Relaxed structures from a DFT study of amorphous Ru46W28N26

They can include metastable forms and reference structures, such as a clean host or a free molecule. Learned potentials proposed many of the starting structures, and made any amorphous part.

A host's cell (N28Ru50W30), relaxed in r2SCAN with forces of up to 0.28 eV/Å left:
108
Lattice="10.8668 0.1595 0.2014 0.1631 11.1908 -0.1218 0.2018 -0.1205 11.2646" pbc="T T T"
Ru 8.917 9.805 0.114
Ru 5.574 5.71 0.307
Ru 6.848 7.932 0.397
Ru 3.831 11.071 0.498
Ru 9.143 4.435 0.617
N 2.655 2.877 0.733
Ru 0.286 8.501 0.687
N 6.648 0.924 1.02
Ru 4.269 8.412 0.952
N 5.907 9.44 1.224
Ru 1.517 1.191 1.275
W 3.464 4.582 1.473
N 4.968 3.236 1.678
Ru 0.404 3.415 1.699
N 1.438 5.137 1.804
Ru 2.309 7.006 1.84
Ru 2.09 9.84 1.925
Ru 6.912 3.835 1.982
Ru 9.05 2.086 2.145
Ru 10.432 10.887 2.166
W 7.566 6.225 2.275
Ru 10.415 6.422 2.259
Ru 7.716 11.111 2.306
W 5.294 1.505 2.41
N 3.409 0.925 2.479
W 9.095 8.651 2.482
Ru 6.472 8.632 2.941
Ru 4.904 6.212 2.964
Ru 9.174 4.397 3.3
Ru 2.55 2.497 3.524
N 3.235 4.456 3.548
W 3.481 8.413 3.561
Ru 0.826 8.16 3.716
W 1.321 5.025 3.853
N 8.047 7.416 3.852
N 5.049 9.71 3.907
N 10.043 9.572 3.974
Ru 1.1 11.065 3.994
W 7.432 2.479 4.14
W 3.559 0.013 4.262
W 10.785 2.607 4.335
Ru 9.15 0.587 4.408
Ru 6.775 4.978 4.547
W 6.583 10.921 4.668
N 4.237 7.028 4.847
W 9.527 6.309 5.082
Ru 5.008 2.055 5.265
N 0.547 5.95 5.537
W 7.795 8.331 5.546
Ru 3.13 4.141 5.576
N 5.217 4.194 5.582
W 2.329 6.917 5.716
N 8.24 10.336 5.712
W 5.066 8.813 5.801
Ru 2.336 9.525 5.805
W 2.016 1.598 5.923
Ru 8.836 3.817 5.917
W 10.334 9.991 5.941
N 0.779 -0.053 6.273
Ru 0.465 4.001 6.272
N 6.329 7.285 6.273
Ru 7.514 1.462 6.526
W 4.794 5.986 6.527
N 9.689 8.127 6.479
Ru 10.09 1.61 6.731
W 4.209 0.132 6.991
Ru 7.719 6.049 7.024
W 6.389 3.581 7.112
Ru 7.129 10.325 7.395
N 5.246 9.643 7.538
W 10.802 6.751 7.66
Ru 3.8 2.674 7.782
N 2.619 0.992 7.907
N 8.151 4.216 7.883
Ru 2.332 5.144 7.929
Ru 2.157 8.151 7.941
W 1.314 10.564 8.157
W 1.22 2.633 8.259
W 8.571 8.324 8.339
N 4.303 5.838 8.466
Ru 9.495 10.976 8.648
N 10.591 1.388 8.733
Ru 6.292 1.648 8.847
W 8.913 2.543 8.922
Ru 6.051 6.794 9.205
Ru 5.187 4.209 9.298
Ru 10.591 4.676 9.287
N 3.601 8.145 9.259
Ru 4.514 10.126 9.308
N 7.937 9.861 9.447
W 7.966 5.212 9.62
Ru 10.873 8.737 9.578
N 10.924 6.681 9.782
N 7.896 7.269 9.888
Ru 2.393 0.757 10.032
N 5.199 0.572 10.216
Ru 2.635 3.635 10.174
W 3.661 6.393 10.288
W 2.531 9.22 10.549
Ru 7.082 3.276 10.784
Ru 11.013 2.41 10.87
Ru 11.168 11.109 10.936
W 4.613 2.311 11.014
W 6.657 10.46 10.958
Ru 8.536 1.152 11.116
W 0.959 5.489 11.067
Ru 9.433 6.938 11.203
N 2.012 7.224 11.198

A host's cell (N28Ru50W30), relaxed in r2SCAN with forces of up to 0.21 eV/Å left:
108
Lattice="11.3067 -0.0212 -0.0807 -0.0203 11.3028 0.05 -0.0809 0.0472 10.9333" pbc="T T T"
W 6.84 4.62 0.203
W 8.977 8.373 0.176
Ru 6.232 7.651 0.334
W 2.742 3.989 0.728
Ru 1.255 1.785 0.865
W 3.513 9.015 0.904
N 9.461 1.097 0.981
Ru 1.657 6.662 1.097
N 8.222 9.921 1.194
Ru 6.133 10.215 1.171
N 7.551 3.047 1.278
Ru 0.167 4.588 1.325
W 0.353 8.808 1.347
W 4.116 1.425 1.409
Ru 9.146 6.125 1.463
N 4.233 10.768 1.517
N 5.427 4.641 1.611
Ru 4.215 6.268 1.57
N 9.895 7.942 2.052
W 8.541 0.1 2.322
Ru 6.497 1.642 2.304
Ru 1.489 11.013 2.52
N 10.159 3.702 2.564
Ru 6.613 5.977 2.634
Ru 10.907 1.897 2.714
W 7.958 8.397 2.678
Ru 5.137 8.367 2.811
W 8.252 3.882 2.931
Ru 2.271 5.042 3.02
N 0.037 9.868 3.002
Ru 2.442 2.317 3.052
W 4.652 3.756 3.219
Ru 2.611 7.803 3.194
Ru 0.02 6.808 3.255
W 3.646 10.45 3.529
Ru 6.49 10.596 3.86
N 8.585 9.876 3.976
N 9.224 1.388 4.071
W -0.018 4.326 4.208
Ru 8.718 6.165 4.204
Ru 4.387 6.299 4.25
Ru 10.392 11.019 4.168
Ru 4.82 1.369 4.327
Ru 0.884 9.019 4.596
W 7.305 2.034 4.794
Ru 6.727 4.611 5.019
Ru 6.568 7.574 4.979
Ru 0.788 1.619 5.075
N 4.685 4.387 5.14
Ru 2.319 3.678 5.229
W 9.563 8.58 5.229
Ru 4.183 8.633 5.321
W 1.829 6.561 5.378
N 6.065 9.438 5.475
N 3.932 11.11 5.454
Ru 10.686 6.136 5.872
Ru 9.756 1.575 6.034
Ru 9.02 4.121 6.02
N 1.476 0.167 6.529
N 7.647 0.781 6.46
W 3.106 1.244 6.51
W 5.778 11.24 6.49
Ru 5.122 3.11 6.678
Ru 0.151 3.572 6.714
W 4.843 5.784 6.691
W 11.054 10.476 6.745
Ru 7.886 6.459 6.831
N 9.084 9.723 6.796
N 2.81 5.64 6.905
Ru 0.693 8.239 7.162
Ru 5.923 8.286 7.336
N 4.805 1.352 7.731
Ru 2.673 3.649 7.741
Ru 3.207 7.62 7.667
W 0.706 1.476 7.997
W 7.186 4.273 7.989
W 9.383 8.072 7.969
Ru 6.817 1.703 8.124
N 5.477 10.043 8.139
Ru 2.244 10.283 8.088
W 8.655 11.265 8.075
Ru 9.381 2.696 8.305
Ru 9.922 5.157 8.252
W 1.276 5.863 8.28
N 10.945 6.956 8.344
N 10.634 11.291 8.661
W 5.832 6.562 9.056
Ru 3.167 1.319 9.188
N 8.789 9.457 9.335
W 4.625 3.938 9.363
Ru 4.298 9.043 9.461
N 7.325 0.386 9.635
N 2.461 4.658 9.6
W 6.793 9.812 9.555
N 6.441 3.163 9.66
N 3.263 10.688 9.7
N 1.327 1.942 9.819
W 0.508 3.769 9.76
Ru 8.185 6.275 9.813
Ru 1.733 8.251 9.827
Ru 10.822 9.664 9.871
W 3.482 6.396 10.146
Ru 10.367 1.18 10.197
Ru 10.86 6.764 10.334
W 7.995 2.012 10.645
Ru 9.437 4.2 10.592
N 4.013 2.659 10.792
Ru 1.699 10.802 10.824

A host's cell (N28Ru50W30), relaxed in r2SCAN with forces of up to 0.26 eV/Å left:
108
Lattice="11.0141 -0.0041 -0.1712 -0.0059 10.9974 -0.078 -0.1686 -0.0819 11.3124" pbc="T T T"
Ru 10.684 9.639 -0.047
Ru 7.935 3.062 0.179
Ru 7.567 5.731 0.165
Ru 9.697 1.098 0.276
W 4.38 6.735 0.528
W 6.004 0.975 0.697
Ru 4.705 9.706 0.658
Ru 3.305 1.478 0.898
Ru 3.306 4.092 0.916
W 1.463 5.629 0.935
N 5.864 8.069 0.972
N 5.803 5.426 1.144
Ru 8.286 10.083 1.101
Ru 2.001 10.307 1.146
N 0.504 0.94 1.18
N 2.563 7.296 1.237
Ru 0.913 2.863 1.354
W 9.842 4.729 1.44
N 8.99 6.573 1.391
W 6.66 3.974 2.233
W 0.837 8.138 2.234
Ru 8.095 1.525 2.35
W 10.595 10.905 2.43
N 5.98 1.642 2.597
N 8.713 3.466 2.554
N 0.501 5.883 2.603
Ru 9.351 8.193 2.554
Ru 3.632 8.305 2.672
Ru 6.31 8.73 2.727
Ru 4.569 5.521 2.928
W 4.271 0.017 3.003
Ru 4.306 2.865 3.013
Ru 7.376 6.35 3.041
Ru 2.037 1.589 3.347
Ru 10.518 2.817 3.344
Ru 2.003 4.22 3.304
W 8.147 10.322 3.727
Ru 1.752 9.994 3.839
N 6.099 10.439 3.839
N 1.934 7.972 3.911
Ru 10.226 5.785 3.962
N 9.936 0.076 4.492
W 6.097 1.417 4.637
W 8.389 4.066 4.572
Ru 5.887 4.217 4.719
Ru 5.706 7.026 4.837
Ru 0 8.207 4.875
W 8.391 7.616 5.097
Ru 8.826 1.659 5.17
Ru 3.417 8.236 5.232
N 1.942 4.546 5.314
W 0.592 0.915 5.448
W 3.211 2.894 5.424
Ru 3.499 0.163 5.525
Ru 3.678 5.51 5.456
N 8.784 5.68 5.617
W 5.706 9.563 5.636
N 7.948 9.582 5.64
W 0.132 3.681 5.828
N 5.19 2.684 5.869
W 1.3 6.437 6.075
W 9.898 9.985 6.218
Ru 1.592 9.59 6.396
N 1.573 2.401 6.657
Ru 7.101 3.102 6.841
W 6.854 5.843 6.783
Ru 7.286 0.22 7.012
N 7.948 7.467 7.149
Ru 9.324 4.754 7.342
Ru 10.165 7.585 7.308
W 4.987 1.259 7.44
N 0.352 5.215 7.355
W 4.185 6.929 7.387
N -0.085 0.497 7.493
Ru 3.928 9.604 7.494
W 9.477 2.002 7.682
W 2.005 0.787 7.862
Ru 4.573 4.131 7.95
Ru 6.328 8.328 7.963
N 9.563 9.31 8.061
Ru 1.879 7.783 8.251
W 0.9 3.526 8.422
N 6.078 2.923 8.639
N 2.754 4.066 8.592
N 8.601 0.508 8.669
W 0.389 9.846 8.833
N 3.802 0.752 8.992
Ru 8.338 6.854 9.073
N 10.785 2.18 9.209
W 7.596 4.216 9.189
Ru 0.231 6.023 9.337
Ru 5.856 6.107 9.28
W 7.199 1.48 9.545
Ru 5.443 10.5 9.478
Ru 2.991 5.736 9.643
W 8.578 9.831 9.714
Ru 3.251 2.569 9.781
Ru 4.086 8.166 9.751
Ru 9.903 3.666 10.105
W 2.877 10.342 10.108
Ru 0.958 1.08 10.545
Ru 6.671 8.216 10.62
N 7.053 10.826 10.749
Ru 1.534 7.949 10.833
Ru 5.325 4.086 10.932
N 10.657 5.322 10.983
W 9.709 7.216 11.103
N 4.652 2.195 11.16

A host's cell (N28Ru50W30), relaxed in r2SCAN with forces of up to 0.22 eV/Å left:
108
Lattice="11.2891 -0.0364 0.0579 -0.0353 11.4245 0.0046 0.0529 0.0069 11.0305" pbc="T T T"
W 6.62 10.594 0.232
Ru 6.249 7.302 0.566
W 3.824 11.336 0.602
N 5.575 0.898 0.878
Ru 2.111 5.602 0.924
Ru 9.164 6.879 0.906
Ru 10.74 1.413 0.974
Ru 7.945 4.565 1.492
Ru 10.698 4.764 1.451
Ru 5.376 5.007 1.632
W 8.162 8.995 1.721
N 4.358 3.22 1.81
Ru 1.408 3.272 1.85
W 3.824 7.205 1.825
W 0.498 7.568 1.769
Ru 2.501 9.444 1.756
Ru 1.851 0.693 1.855
W 6.264 2.478 1.889
Ru 5.304 9.421 2.003
W 10.84 10.528 2.167
Ru 8.474 0.325 2.298
N 10.866 2.934 2.312
W 9.046 2.747 2.845
Ru 7.173 6.718 2.896
N 0.765 9.038 3.087
N 6.767 8.769 3.232
Ru 1.179 5.794 3.339
N 9.193 9.881 3.275
N 1.766 2.063 3.423
W 3.629 2.619 3.438
N 5.109 6.282 3.362
Ru 3.711 11.286 3.414
W 9.707 5.974 3.458
N 7.012 0.046 3.592
N 6.996 2.844 3.725
W 5.765 4.502 4.199
W 2.374 8.323 4.208
N 11.241 11.217 4.242
Ru 5.69 1.339 4.338
N 9.262 4.219 4.318
N 10.129 7.583 4.455
W 5.807 10.137 4.533
N 4.371 8.587 4.591
W 1.577 0.626 4.74
N 9.157 1.57 4.656
N 3.836 4.127 4.741
W 8.229 8.426 4.72
N 2.153 6.553 4.942
W 10.735 9.406 4.911
N 2.589 10.35 4.858
Ru 8.258 11.108 5.094
W 5.672 7.163 5.174
Ru 7.914 5.492 5.327
W 7.884 2.874 5.563
Ru 3.91 0.097 6.05
Ru 10.201 4.228 6.071
W 2.598 5.063 6.125
W 10.265 1.282 6.25
Ru 4.786 3.013 6.231
N 0.844 4.447 6.198
N 0.911 1.584 6.251
Ru 10.085 7.17 6.468
W 3.862 9.061 6.465
Ru 6.297 0.927 6.81
N 4.356 6.96 6.755
N 11.088 9.022 6.769
Ru 6.819 9.844 6.974
Ru 5.878 5.449 7.103
Ru 7.585 7.421 7.159
N 3.058 3.118 7.301
W 0.993 3.028 7.645
N 2.275 8.746 7.626
W 9.326 9.474 7.642
N 9.958 11.358 7.69
W 8.437 5.024 7.762
Ru 6.741 3.123 7.996
Ru 0.149 5.486 7.97
W 2.872 6.808 8.148
Ru 9.373 2.717 8.172
Ru 3.775 1.529 8.259
Ru 5.271 8.058 8.333
W 8.118 0.456 8.429
Ru 0.486 8.171 8.377
Ru 4.24 4.191 8.486
Ru 5.2 10.694 8.716
W 2.744 10.175 8.875
N 1.472 0.235 9.239
Ru 9.34 7.224 9.153
Ru 10.827 0.909 9.325
Ru 6.83 6.281 9.404
Ru 7.399 8.94 9.521
Ru 2.027 4.678 9.616
Ru 11.091 3.484 9.935
W 5.737 1.699 9.994
N 7.642 0.776 10.289
N 3.747 1.668 10.345
Ru 8.998 4.843 10.298
Ru 4.106 6.249 10.266
Ru 0.112 6.267 10.35
W 1.765 1.867 10.418
Ru 6.516 4.052 10.532
Ru 1.947 8.044 10.637
Ru 4.362 8.968 10.678
Ru 10.677 8.76 10.83
Ru 1.102 10.632 10.889
W 8.635 2.344 10.989
Ru 3.834 3.667 11.014
Ru 9.201 10.843 10.977
